Relaxed point defects in Mg3N2 (Ia-3)

Each is one defect in a periodic cell, named by the atoms that it adds and removes. Nearby atoms may have rearranged, and its site needn't be the most stable one. Unless it was free, the lattice is the bulk crystal's, which may come from another functional.

Cr in place of one Mg atom (CrMg47N32, charge +4), relaxed in r2SCAN:
80
Lattice="0 0 -9.9319 0 9.9319 0 9.9319 0 0" pbc="T T T"
Mg 3.599 1.336 -8.971
Mg 1.391 6.278 -8.963
Mg 8.554 8.621 -8.996
Mg 6.328 3.661 -8.946
Mg 6.302 0.968 -8.572
Mg 8.979 1.39 -8.622
Mg 0.976 3.582 -8.61
Mg 8.61 5.943 -8.572
Mg 5.939 6.358 -8.628
Mg 4.007 8.561 -8.614
Mg 3.655 4.01 -8.549
Mg 1.322 8.965 -8.546
N 4.972 2.476 -7.764
N 0.012 7.459 -7.776
N 7.137 4.981 -7.463
N 2.781 0.029 -7.42
N 2.167 4.947 -7.439
N 7.791 9.93 -7.429
N 0.016 2.469 -7.117
N 4.961 7.465 -7.139
Mg 1.308 1.005 -6.414
Mg 4.124 1.277 -6.363
Mg 8.594 4.029 -6.369
Mg 3.652 5.931 -6.354
Mg 8.845 8.427 -6.365
Mg 6.262 8.965 -6.35
Mg 5.93 3.601 -6.283
Mg 0.975 6.349 -6.294
Mg 8.499 1.372 -5.974
Mg 1.309 3.703 -5.935
Mg 6.332 6.284 -5.948
Mg 3.576 8.594 -5.941
N 4.95 0.013 -4.962
N 7.446 2.799 -4.978
N 4.945 4.958 -4.966
N 9.924 4.974 -4.974
N 2.469 7.141 -4.973
N 7.466 7.783 -4.959
N 0.113 0.241 -4.689
N 2.232 2.125 -4.69
Mg 6.386 1.325 -3.997
Mg 8.554 6.265 -4.016
Mg 1.381 8.513 -3.994
Mg 3.599 3.705 -3.928
Mg 8.957 3.577 -3.729
Mg 3.988 6.36 -3.661
Mg 5.925 8.558 -3.658
Mg 3.783 0.974 -3.564
Cr 1.107 1.249 -3.63
Mg 6.284 3.996 -3.603
Mg 1.311 5.905 -3.596
Mg 8.572 8.92 -3.512
N 4.955 2.486 -2.806
N 0.008 7.472 -2.807
N 2.088 0.127 -2.618
N 7.131 0.012 -2.489
N 0.202 2.243 -2.512
N 7.789 4.932 -2.493
N 2.788 4.975 -2.481
N 4.947 7.474 -2.191
Mg 8.581 0.916 -1.363
Mg 6.273 5.944 -1.396
Mg 5.934 1.39 -1.324
Mg 4.017 3.594 -1.301
Mg 1.378 4.059 -1.338
Mg 8.956 6.343 -1.338
Mg 0.896 8.486 -1.255
Mg 3.682 8.926 -1.342
Mg 3.594 6.283 -0.978
Mg 6.343 8.62 -0.982
Mg 1.399 1.306 -0.891
Mg 8.429 3.757 -0.894
N 0.015 0.024 -0.031
N 4.952 0.017 -0.015
N 7.482 2.178 -0.023
N 2.467 2.789 -0.019
N 0.001 4.938 -0.031
N 4.966 4.969 -0.007
N 7.463 7.146 -0.033
N 2.468 7.794 -0.033

Cr in place of one Mg atom (CrMg47N32, charge +2, atomic moments summing to 1.8 μB), loosely relaxed in r2SCAN:
80
Lattice="0 0 -9.9319 0 9.9319 0 9.9319 0 0" pbc="T T T"
Mg 3.589 1.327 -8.963
Mg 6.343 3.658 -8.962
Mg 1.389 6.28 -8.97
Mg 8.551 8.62 -8.967
Mg 6.292 0.967 -8.554
Mg 8.975 1.388 -8.617
Mg 0.976 3.581 -8.615
Mg 3.652 4.003 -8.552
Mg 8.613 5.937 -8.562
Mg 5.936 6.356 -8.623
Mg 4.005 8.557 -8.621
Mg 1.317 8.968 -8.553
N 4.962 2.477 -7.758
N 0.008 7.459 -7.764
N 7.133 4.974 -7.461
N 2.785 0.015 -7.436
N 7.788 0.01 -7.427
N 2.168 4.954 -7.445
N 0.007 2.481 -7.129
N 4.964 7.46 -7.138
Mg 1.303 0.992 -6.388
Mg 8.603 4.016 -6.37
Mg 3.653 5.931 -6.354
Mg 4.039 1.332 -6.305
Mg 5.931 3.592 -6.285
Mg 0.968 6.341 -6.29
Mg 8.93 8.519 -6.297
Mg 6.28 8.969 -6.349
Mg 8.533 1.358 -5.94
Mg 1.335 3.672 -5.926
Mg 6.346 6.287 -5.944
Mg 3.581 8.606 -5.938
N 4.96 0.008 -4.964
N 7.442 2.804 -4.976
N 4.954 4.959 -4.97
N 9.924 4.971 -4.974
N 2.475 7.135 -4.974
N 7.466 7.78 -4.964
N 0.06 0.127 -4.818
N 2.348 2.129 -4.819
Mg 6.367 1.319 -3.999
Mg 3.583 3.675 -3.955
Mg 8.554 6.274 -4.008
Mg 1.381 8.556 -3.998
Mg 8.96 3.579 -3.707
Mg 3.994 6.352 -3.662
Mg 5.932 8.554 -3.654
Mg 3.718 0.973 -3.573
Cr 1.04 1.313 -3.648
Mg 6.28 3.995 -3.594
Mg 1.312 5.918 -3.591
Mg 8.598 8.942 -3.536
N 4.962 2.484 -2.802
N 0.005 7.453 -2.803
N 2.109 0.072 -2.567
N 7.13 0.003 -2.483
N 7.777 4.944 -2.488
N 2.796 4.974 -2.484
N 0.118 2.343 -2.374
N 4.95 7.466 -2.183
Mg 8.603 0.924 -1.375
Mg 1.355 4.018 -1.376
Mg 6.277 5.941 -1.389
Mg 3.653 8.96 -1.379
Mg 5.936 1.386 -1.322
Mg 4.013 3.591 -1.308
Mg 8.962 6.345 -1.329
Mg 0.924 8.528 -1.297
Mg 3.589 6.287 -0.974
Mg 6.342 8.616 -0.974
Mg 1.396 1.303 -0.929
Mg 8.489 3.7 -0.946
N 0.007 0.013 -0.012
N 4.956 0.012 -0.01
N 7.474 2.173 -0.018
N 2.476 2.792 -0.014
N 0.002 4.941 -0.027
N 4.966 4.969 -0.004
N 7.459 7.141 -0.015
N 2.471 7.788 -0.028

Cr in place of one Mg atom (CrMg47N32, atomic moments summing to 3.2 μB), relaxed in r2SCAN:
80
Lattice="0 0 -9.9319 0 9.9319 0 9.9319 0 0" pbc="T T T"
N 2.491 7.741 -9.929
N 4.977 9.927 -9.93
Mg 3.589 1.309 -8.968
Mg 6.343 3.65 -8.962
Mg 1.382 6.274 -8.954
Mg 8.559 8.618 -8.958
Mg 6.285 0.973 -8.554
Mg 8.962 1.378 -8.619
Mg 0.977 3.582 -8.621
Mg 3.652 3.989 -8.551
Mg 8.621 5.939 -8.559
Mg 5.941 6.344 -8.623
Mg 4.001 8.55 -8.62
Mg 1.319 8.954 -8.558
N 4.963 2.479 -7.755
N 0.003 7.449 -7.755
N 7.141 4.971 -7.457
N 2.795 9.929 -7.457
N 7.759 0.002 -7.443
N 2.177 4.959 -7.444
N 9.929 2.49 -7.159
N 4.97 7.448 -7.147
Mg 1.317 0.974 -6.373
Mg 8.608 4.001 -6.357
Mg 3.999 1.362 -6.286
Mg 5.931 3.589 -6.284
Mg 3.649 5.938 -6.343
Mg 0.974 6.349 -6.28
Mg 8.968 8.56 -6.283
Mg 6.284 8.963 -6.342
Mg 8.574 1.338 -5.924
Mg 1.341 3.645 -5.922
Mg 6.345 6.284 -5.941
Mg 3.589 8.613 -5.944
N 0.03 0.009 -4.974
N 2.465 2.154 -4.975
N 7.427 2.792 -4.978
N 4.96 4.965 -4.968
N 9.921 4.99 -4.978
N 2.484 7.155 -4.962
N 7.458 7.764 -4.968
N 4.957 9.929 -4.965
Mg 6.326 1.315 -4.001
Mg 3.581 3.65 -3.991
Mg 8.552 6.282 -3.994
Mg 1.397 8.653 -3.98
Cr 0.865 1.506 -3.723
Mg 8.97 3.575 -3.687
Mg 3.992 6.346 -3.654
Mg 5.942 8.554 -3.655
Mg 3.613 0.968 -3.584
Mg 6.28 3.989 -3.593
Mg 1.311 5.957 -3.59
Mg 8.632 8.965 -3.58
N 4.955 2.479 -2.792
N -0.001 7.457 -2.788
N 7.147 0.003 -2.489
N 2.782 4.964 -2.488
N 7.758 4.961 -2.486
N 2.195 9.911 -2.461
N 0.012 2.475 -2.168
N 4.977 7.442 -2.18
Mg 8.622 0.955 -1.367
Mg 1.324 3.999 -1.367
Mg 6.283 5.934 -1.382
Mg 3.666 8.946 -1.373
Mg 5.938 1.375 -1.321
Mg 3.994 3.582 -1.314
Mg 8.964 6.348 -1.316
Mg 0.979 8.547 -1.31
Mg 1.397 1.3 -1.003
Mg 8.548 3.659 -0.979
Mg 3.593 6.274 -0.974
Mg 6.354 8.616 -0.976
N 7.451 2.18 -0.008
N 2.485 2.785 -0.004
N 0.002 4.964 -0.005
N 4.968 4.961 -0.003
N 7.453 7.143 -0.003
N 0.005 9.929 0

Cr in place of one Mg atom (CrMg47N32, charge -2, atomic moments summing to 2.3 μB), loosely relaxed in r2SCAN:
80
Lattice="0 0 -9.9319 0 9.9319 0 9.9319 0 0" pbc="T T T"
N 0.016 0.021 -9.853
N 2.494 2.806 -9.926
N 0 4.964 -9.925
Mg 3.594 1.317 -8.968
Mg 6.352 3.651 -8.982
Mg 1.373 6.298 -8.979
Mg 8.557 8.625 -8.956
Mg 6.288 0.962 -8.573
Mg 8.965 1.383 -8.611
Mg 0.974 3.599 -8.612
Mg 3.66 4.007 -8.56
Mg 8.621 5.937 -8.564
Mg 5.941 6.347 -8.624
Mg 3.989 8.557 -8.63
Mg 1.314 8.977 -8.533
N 4.994 2.491 -7.789
N 9.924 7.441 -7.757
N 2.807 0.001 -7.451
N 2.183 4.985 -7.464
N 7.151 4.969 -7.455
N 7.748 9.93 -7.441
N 4.972 7.45 -7.152
N 0.005 2.495 -7.139
Mg 8.627 3.993 -6.352
Mg 3.663 5.937 -6.35
Mg 1.371 1.007 -6.266
Mg 4.048 1.378 -6.321
Mg 5.941 3.591 -6.289
Mg 0.975 6.346 -6.293
Mg 8.96 8.538 -6.269
Mg 6.281 8.969 -6.335
Mg 8.584 1.306 -5.933
Mg 1.392 3.653 -5.929
Mg 6.355 6.288 -5.935
Mg 3.591 8.624 -5.943
N 2.622 2.254 -5.103
N 7.46 2.78 -4.966
N 0.001 4.978 -4.989
N 4.993 4.984 -4.971
N 2.498 7.128 -4.977
N 7.448 7.765 -4.958
N 0.037 9.874 -5.035
N 4.955 9.928 -4.977
Mg 6.312 1.306 -3.997
Mg 3.612 3.672 -4.025
Mg 8.566 6.298 -3.998
Mg 1.37 8.574 -4.016
Mg 3.553 1.036 -3.661
Mg 9.007 3.6 -3.674
Mg 4.007 6.347 -3.656
Mg 5.927 8.561 -3.65
Mg 6.299 3.99 -3.595
Mg 1.325 5.912 -3.601
Mg 8.65 9.011 -3.515
Cr 0.619 1.121 -3.403
N 4.96 2.498 -2.801
N 0.023 7.378 -2.794
N 2.158 0.013 -2.523
N 2.805 4.97 -2.49
N 7.764 4.955 -2.487
N 7.042 9.92 -2.475
N 4.957 7.442 -2.175
N 0.021 2.542 -2.147
Mg 8.634 0.892 -1.412
Mg 1.333 4.019 -1.372
Mg 6.287 5.933 -1.386
Mg 0.886 8.625 -1.353
Mg 3.625 8.979 -1.403
Mg 5.922 1.374 -1.326
Mg 4.006 3.596 -1.327
Mg 8.977 6.321 -1.32
Mg 8.559 3.631 -0.966
Mg 3.582 6.295 -0.974
Mg 6.317 8.616 -0.967
Mg 1.378 1.327 -0.92
N 4.948 0.001 -0.003
N 7.449 2.162 -0.008
N 4.971 4.975 -0.007
N 7.454 7.144 -0.01
N 2.465 7.778 -0.021

Cr in place of one Mg atom (CrMg47N32, charge -4), loosely relaxed in r2SCAN:
80
Lattice="0 0 -9.9319 0 9.9319 0 9.9319 0 0" pbc="T T T"
N 0.023 0.003 -9.874
N 2.487 2.791 -9.914
N 2.488 7.751 -9.914
N 4.964 9.916 -9.92
Mg 3.589 1.301 -8.96
Mg 6.344 3.636 -8.985
Mg 1.379 6.271 -8.971
Mg 8.552 8.614 -8.966
Mg 6.294 0.941 -8.564
Mg 8.966 1.356 -8.578
Mg 0.968 3.579 -8.59
Mg 8.609 5.917 -8.57
Mg 5.918 6.334 -8.619
Mg 3.998 8.544 -8.61
Mg 3.639 3.999 -8.549
Mg 1.318 8.967 -8.533
N 4.976 2.473 -7.783
N 9.916 7.424 -7.776
N 7.117 4.974 -7.462
N 2.162 4.961 -7.437
N 2.812 9.918 -7.443
N 7.748 9.921 -7.437
N 9.914 2.496 -7.146
N 4.964 7.439 -7.134
Mg 8.581 3.997 -6.369
Mg 4.029 1.359 -6.294
Mg 5.894 3.601 -6.298
Mg 3.632 5.919 -6.332
Mg 0.958 6.341 -6.287
Mg 8.957 8.546 -6.289
Mg 6.284 8.978 -6.323
Mg 1.359 0.972 -6.248
Mg 6.336 6.286 -5.923
Mg 3.585 8.612 -5.921
Mg 8.681 1.347 -5.777
Mg 1.292 3.597 -5.837
N 2.583 2.202 -5.068
N 0.071 9.801 -5.085
N 7.359 2.809 -5.01
N 4.956 4.98 -4.964
N 9.884 5.031 -4.999
N 2.484 7.132 -4.962
N 7.433 7.768 -4.964
N 4.943 9.913 -4.96
Mg 6.288 1.309 -4.014
Mg 3.565 3.649 -4.006
Mg 8.548 6.322 -3.993
Mg 1.383 8.655 -3.992
Mg 8.959 3.56 -3.747
Mg 3.503 1.01 -3.601
Mg 6.269 3.997 -3.603
Mg 1.299 5.947 -3.598
Mg 3.991 6.343 -3.643
Mg 5.942 8.552 -3.641
Mg 8.697 9.099 -3.567
Cr 0.64 1.461 -3.373
N 4.95 2.489 -2.789
N 9.926 7.422 -2.78
N 7.765 4.946 -2.496
N 2.784 4.977 -2.484
N 2.241 9.82 -2.473
N 7.056 9.912 -2.476
N 4.984 7.409 -2.162
N 9.929 2.533 -2.111
Mg 8.637 0.875 -1.399
Mg 1.343 4 -1.359
Mg 6.29 5.9 -1.37
Mg 3.67 8.936 -1.372
Mg 5.922 1.358 -1.324
Mg 3.998 3.576 -1.316
Mg 8.978 6.326 -1.32
Mg 0.944 8.585 -1.338
Mg 1.463 1.26 -0.988
Mg 3.58 6.267 -0.952
Mg 6.342 8.601 -0.957
Mg 8.527 3.651 -0.949
N 7.455 2.143 -0.008
N 0 4.952 -0.001
N 4.962 4.953 0
N 7.451 7.117 -0.004

Cr in place of one Mg atom (CrMg47N32, charge -3, atomic moments summing to 1.3 μB), loosely relaxed in r2SCAN:
80
Lattice="0 0 -9.9319 0 9.9319 0 9.9319 0 0" pbc="T T T"
N 0.015 0.007 -9.879
N 2.501 2.806 -9.93
N 0.007 4.972 -9.919
N 2.486 7.77 -9.93
N 4.964 9.925 -9.919
Mg 3.589 1.314 -8.979
Mg 6.355 3.648 -8.989
Mg 1.38 6.294 -8.976
Mg 8.557 8.622 -8.967
Mg 6.295 0.962 -8.567
Mg 8.969 1.381 -8.611
Mg 0.978 3.593 -8.607
Mg 3.65 4.003 -8.558
Mg 8.622 5.929 -8.562
Mg 5.933 6.349 -8.622
Mg 3.998 8.557 -8.618
Mg 1.319 8.981 -8.541
N 4.989 2.489 -7.799
N 9.927 7.437 -7.768
N 2.82 0 -7.456
N 2.178 4.983 -7.453
N 7.131 4.978 -7.462
N 7.754 9.927 -7.442
N 0.001 2.504 -7.155
N 4.968 7.449 -7.146
Mg 8.602 3.997 -6.351
Mg 1.379 0.999 -6.272
Mg 4.056 1.378 -6.316
Mg 5.913 3.6 -6.296
Mg 3.652 5.934 -6.338
Mg 0.972 6.351 -6.29
Mg 8.966 8.538 -6.283
Mg 6.286 8.977 -6.33
Mg 8.631 1.333 -5.862
Mg 1.351 3.63 -5.884
Mg 6.356 6.295 -5.932
Mg 3.583 8.623 -5.935
N 2.638 2.242 -5.104
N 0.073 9.821 -5.074
N 7.39 2.808 -5
N 4.988 4.999 -4.967
N 9.915 5.008 -4.999
N 2.498 7.131 -4.967
N 7.445 7.77 -4.96
N 4.951 9.917 -4.975
Mg 6.305 1.312 -4.007
Mg 3.615 3.67 -4.03
Mg 8.558 6.292 -3.991
Mg 1.392 8.614 -3.994
Mg 9.034 3.525 -3.703
Mg 4.002 6.349 -3.65
Mg 3.532 1.02 -3.642
Mg 6.309 4.001 -3.603
Mg 1.313 5.923 -3.601
Mg 5.925 8.554 -3.644
Cr 0.519 1.219 -3.529
Mg 8.653 9.035 -3.543
N 4.96 2.504 -2.795
N 0.019 7.398 -2.78
N 2.799 4.974 -2.49
N 7.763 4.965 -2.482
N 2.216 9.904 -2.479
N 7.028 9.909 -2.469
N 4.968 7.423 -2.164
N 0.029 2.543 -2.091
Mg 8.636 0.911 -1.428
Mg 1.325 4.015 -1.367
Mg 6.286 5.917 -1.378
Mg 0.925 8.62 -1.35
Mg 3.655 8.968 -1.382
Mg 5.92 1.369 -1.325
Mg 4.001 3.596 -1.327
Mg 8.981 6.327 -1.312
Mg 1.39 1.328 -1.001
Mg 8.566 3.633 -0.972
Mg 3.582 6.287 -0.962
Mg 6.329 8.611 -0.959
N 7.443 2.159 -0.01
N 4.967 4.97 0
N 7.45 7.133 -0.005

Cr in place of one Mg atom (CrMg47N32, charge -1, atomic moments summing to 3.7 μB), loosely relaxed in r2SCAN:
80
Lattice="0 0 -9.9319 0 9.9319 0 9.9319 0 0" pbc="T T T"
N 0.008 0.002 -9.926
N 2.502 2.798 -9.926
N 0.003 4.983 -9.918
N 2.494 7.746 -9.927
Mg 3.592 1.313 -8.967
Mg 6.342 3.653 -8.962
Mg 1.38 6.286 -8.953
Mg 8.562 8.623 -8.971
Mg 6.284 0.975 -8.559
Mg 8.959 1.378 -8.625
Mg 0.976 3.587 -8.616
Mg 8.625 5.944 -8.556
Mg 5.943 6.347 -8.623
Mg 3.998 8.557 -8.621
Mg 1.316 8.964 -8.551
Mg 3.657 3.993 -8.548
N 4.973 2.484 -7.764
N 0.001 7.443 -7.764
N 2.804 0 -7.461
N 2.182 4.97 -7.45
N 7.146 4.975 -7.456
N 7.745 9.924 -7.455
N 9.93 2.488 -7.16
N 4.967 7.447 -7.152
Mg 1.34 0.978 -6.332
Mg 4.008 1.381 -6.288
Mg 5.931 3.591 -6.284
Mg 8.61 3.988 -6.347
Mg 3.652 5.936 -6.341
Mg 0.975 6.347 -6.28
Mg 8.95 8.529 -6.301
Mg 6.276 8.966 -6.341
Mg 8.6 1.313 -5.91
Mg 1.351 3.637 -5.912
Mg 6.343 6.282 -5.94
Mg 3.585 8.619 -5.946
N 0.041 9.825 -5.075
N 2.525 2.2 -5.02
N 7.42 2.785 -4.983
N 4.973 4.975 -4.966
N 9.92 4.99 -4.979
N 2.497 7.139 -4.965
N 7.444 7.753 -4.968
N 4.95 9.925 -4.966
Mg 6.311 1.314 -4.003
Mg 3.586 3.655 -4.002
Mg 8.552 6.279 -3.987
Mg 1.395 8.62 -3.996
Mg 9.003 3.543 -3.666
Mg 3.998 6.344 -3.65
Mg 5.943 8.557 -3.655
Mg 3.566 0.998 -3.605
Cr 0.712 1.333 -3.643
Mg 6.293 3.99 -3.592
Mg 1.312 5.942 -3.59
Mg 8.65 8.988 -3.592
N 4.957 2.486 -2.787
N 0.005 7.44 -2.784
N 7.126 0.002 -2.491
N 2.791 4.974 -2.482
N 7.752 4.97 -2.478
N 2.192 9.896 -2.465
N 4.975 7.447 -2.178
N 0.009 2.559 -2.076
Mg 8.646 0.981 -1.415
Mg 1.322 4.013 -1.361
Mg 6.28 5.941 -1.384
Mg 3.661 8.956 -1.382
Mg 5.942 1.377 -1.321
Mg 3.996 3.59 -1.317
Mg 8.968 6.347 -1.312
Mg 0.972 8.568 -1.319
Mg 1.393 1.331 -1.007
Mg 8.561 3.661 -0.967
Mg 3.594 6.281 -0.975
Mg 6.353 8.623 -0.979
N 7.441 2.185 -0.001
N 4.97 4.971 -0.001
N 7.449 7.147 -0.004
N 4.974 9.928 -0.002

Cr in place of one Mg atom (CrMg47N32, charge +1, atomic moments summing to 2.5 μB), loosely relaxed in r2SCAN:
80
Lattice="0 0 -9.9319 0 9.9319 0 9.9319 0 0" pbc="T T T"
N 2.485 2.79 -9.93
Mg 3.592 1.319 -8.958
Mg 6.343 3.656 -8.96
Mg 1.382 6.282 -8.964
Mg 8.552 8.618 -8.959
Mg 6.282 0.973 -8.556
Mg 8.962 1.382 -8.618
Mg 0.976 3.588 -8.618
Mg 3.657 3.999 -8.551
Mg 8.619 5.942 -8.563
Mg 5.941 6.349 -8.624
Mg 3.996 8.558 -8.624
Mg 1.315 8.958 -8.556
N 0.005 7.452 -7.756
N 4.963 2.48 -7.75
N 2.787 0.003 -7.451
N 7.145 4.972 -7.456
N 7.764 0.004 -7.439
N 2.178 4.96 -7.446
N 0.002 2.487 -7.145
N 4.967 7.453 -7.149
Mg 1.309 0.977 -6.376
Mg 8.613 4.003 -6.359
Mg 4.004 1.353 -6.291
Mg 5.938 3.591 -6.282
Mg 3.654 5.938 -6.348
Mg 0.975 6.342 -6.285
Mg 8.961 8.55 -6.286
Mg 6.281 8.962 -6.345
Mg 8.552 1.336 -5.946
Mg 1.354 3.656 -5.937
Mg 6.346 6.284 -5.945
Mg 3.587 8.611 -5.948
N 4.959 0.003 -4.965
N 7.45 2.789 -4.97
N 4.957 4.959 -4.968
N 9.931 4.967 -4.968
N 2.481 7.148 -4.967
N 7.464 7.768 -4.969
N 0.046 0.051 -4.929
N 2.413 2.13 -4.922
Mg 6.35 1.314 -3.998
Mg 3.576 3.655 -3.975
Mg 8.555 6.28 -4.001
Mg 1.379 8.598 -4.004
Mg 8.956 3.591 -3.682
Mg 3.992 6.346 -3.658
Mg 5.939 8.555 -3.658
Mg 3.674 0.977 -3.59
Cr 0.989 1.355 -3.631
Mg 6.276 3.989 -3.593
Mg 1.315 5.937 -3.589
Mg 8.618 8.958 -3.569
N 4.958 2.48 -2.795
N 0.001 7.455 -2.797
N 7.144 0.003 -2.487
N 2.127 0.056 -2.516
N 7.768 4.949 -2.485
N 2.786 4.964 -2.486
N 0.06 2.423 -2.243
N 4.958 7.461 -2.186
Mg 8.611 0.946 -1.368
Mg 1.339 4.002 -1.367
Mg 6.281 5.939 -1.387
Mg 3.645 8.966 -1.384
Mg 5.939 1.38 -1.321
Mg 4.002 3.588 -1.31
Mg 8.96 6.344 -1.322
Mg 0.941 8.549 -1.308
Mg 8.542 3.663 -0.963
Mg 3.59 6.285 -0.982
Mg 6.342 8.62 -0.979
Mg 1.384 1.313 -0.933
N -0.001 0.004 -0.002
N 4.959 0.006 -0.012
N 7.458 2.18 -0.011
N 0.004 4.957 -0.015
N 4.968 4.969 -0.006
N 7.452 7.146 -0.012
N 2.475 7.769 -0.025

Cr in place of one Mg atom (CrMg47N32, charge +3, atomic moments summing to 0.9 μB), loosely relaxed in r2SCAN:
80
Lattice="0 0 -9.9319 0 9.9319 0 9.9319 0 0" pbc="T T T"
Mg 3.598 1.335 -8.964
Mg 6.336 3.661 -8.955
Mg 1.392 6.281 -8.971
Mg 8.553 8.622 -8.984
Mg 6.297 0.968 -8.559
Mg 8.979 1.392 -8.618
Mg 0.978 3.583 -8.609
Mg 8.611 5.938 -8.564
Mg 5.936 6.36 -8.624
Mg 4.009 8.559 -8.619
Mg 3.653 4.013 -8.548
Mg 1.321 8.968 -8.549
N 4.967 2.48 -7.761
N 0.011 7.459 -7.775
N 7.131 4.979 -7.46
N 2.787 0.023 -7.427
N 7.795 0.005 -7.425
N 2.164 4.951 -7.439
N 0.01 2.475 -7.12
N 4.964 7.465 -7.136
Mg 1.311 1.002 -6.407
Mg 8.599 4.026 -6.37
Mg 3.652 5.932 -6.355
Mg 4.086 1.306 -6.329
Mg 5.928 3.597 -6.281
Mg 0.97 6.346 -6.291
Mg 8.885 8.467 -6.337
Mg 6.27 8.973 -6.349
Mg 8.514 1.368 -5.949
Mg 1.319 3.686 -5.92
Mg 6.34 6.289 -5.943
Mg 3.579 8.601 -5.938
N 4.954 0.01 -4.96
N 7.442 2.807 -4.975
N 4.948 4.96 -4.968
N 9.92 4.976 -4.971
N 2.473 7.138 -4.973
N 7.467 7.789 -4.961
N 0.097 0.196 -4.754
N 2.288 2.118 -4.761
Mg 6.37 1.326 -3.998
Mg 8.552 6.275 -4.012
Mg 1.383 8.538 -3.998
Mg 3.583 3.689 -3.944
Mg 8.958 3.579 -3.718
Mg 3.993 6.359 -3.66
Mg 5.924 8.559 -3.653
Mg 3.737 0.977 -3.569
Cr 1.05 1.295 -3.639
Mg 6.279 3.998 -3.596
Mg 1.31 5.916 -3.592
Mg 8.582 8.936 -3.521
N 4.954 2.488 -2.808
N 0.003 7.466 -2.811
N 2.086 0.105 -2.591
N 7.127 0.011 -2.485
N 7.788 4.936 -2.49
N 2.794 4.979 -2.482
N 0.177 2.294 -2.432
N 4.948 7.472 -2.182
Mg 8.589 0.919 -1.368
Mg 1.369 4.04 -1.359
Mg 6.278 5.943 -1.392
Mg 3.665 8.955 -1.367
Mg 5.93 1.391 -1.325
Mg 4.018 3.597 -1.307
Mg 8.962 6.349 -1.335
Mg 0.914 8.518 -1.288
Mg 3.589 6.291 -0.974
Mg 6.343 8.619 -0.976
Mg 1.411 1.302 -0.898
Mg 8.452 3.734 -0.91
N 0.012 0.022 -0.022
N 4.955 0.017 -0.01
N 7.477 2.174 -0.019
N 2.475 2.795 -0.014
N 0.001 4.939 -0.029
N 4.966 4.972 -0.005
N 7.462 7.143 -0.023
N 2.469 7.799 -0.032

Cr in place of one Mg atom (CrMg47N32, charge +4), loosely relaxed in HSE06:
80
Lattice="0 0 -9.9319 0 9.9319 0 9.9319 0 0" pbc="T T T"
Mg 3.599 1.339 -8.975
Mg 1.391 6.277 -8.966
Mg 8.557 8.622 -9.003
Mg 6.328 3.659 -8.948
Mg 6.305 0.966 -8.574
Mg 8.982 1.391 -8.623
Mg 0.974 3.58 -8.607
Mg 8.609 5.939 -8.572
Mg 5.938 6.36 -8.627
Mg 4.008 8.562 -8.613
Mg 3.652 4.011 -8.548
Mg 1.323 8.968 -8.543
N 4.974 2.477 -7.768
N 0.013 7.456 -7.782
N 7.134 4.981 -7.463
N 2.783 0.033 -7.419
N 2.164 4.944 -7.438
N 7.797 9.928 -7.43
N 0.015 2.468 -7.115
N 4.959 7.466 -7.136
Mg 1.31 1.008 -6.411
Mg 4.137 1.271 -6.371
Mg 8.591 4.031 -6.372
Mg 3.65 5.928 -6.354
Mg 8.833 8.411 -6.376
Mg 6.262 8.969 -6.35
Mg 5.926 3.6 -6.281
Mg 0.973 6.35 -6.295
Mg 8.498 1.373 -5.973
Mg 1.303 3.704 -5.931
Mg 6.33 6.283 -5.945
Mg 3.573 8.593 -5.937
N 4.952 0.015 -4.962
N 7.446 2.802 -4.979
N 4.942 4.957 -4.965
N 9.92 4.977 -4.976
N 2.466 7.141 -4.973
N 7.465 7.786 -4.958
N 0.123 0.259 -4.671
N 2.215 2.125 -4.671
Mg 6.391 1.326 -3.997
Mg 8.553 6.266 -4.018
Mg 1.381 8.513 -3.993
Mg 3.597 3.706 -3.923
Mg 8.96 3.576 -3.732
Mg 3.987 6.361 -3.661
Mg 5.924 8.559 -3.656
Mg 3.784 0.974 -3.564
Cr 1.111 1.247 -3.628
Mg 6.284 3.997 -3.602
Mg 1.309 5.902 -3.596
Mg 8.572 8.921 -3.509
N 4.957 2.486 -2.807
N 0.008 7.471 -2.81
N 2.08 0.137 -2.628
N 7.13 0.01 -2.487
N 0.215 2.231 -2.53
N 7.794 4.931 -2.494
N 2.789 4.978 -2.478
N 4.947 7.472 -2.191
Mg 8.582 0.91 -1.364
Mg 6.275 5.942 -1.396
Mg 5.933 1.391 -1.326
Mg 4.021 3.593 -1.3
Mg 1.382 4.064 -1.336
Mg 8.959 6.341 -1.341
Mg 0.892 8.485 -1.254
Mg 3.683 8.925 -1.341
Mg 3.594 6.284 -0.975
Mg 6.343 8.617 -0.979
Mg 1.402 1.304 -0.89
Mg 8.423 3.759 -0.892
N 0.018 0.027 -0.031
N 4.951 0.019 -0.016
N 7.484 2.176 -0.026
N 2.465 2.791 -0.019
N 0 4.932 -0.033
N 4.966 4.97 -0.006
N 7.466 7.144 -0.034
N 2.467 7.798 -0.032
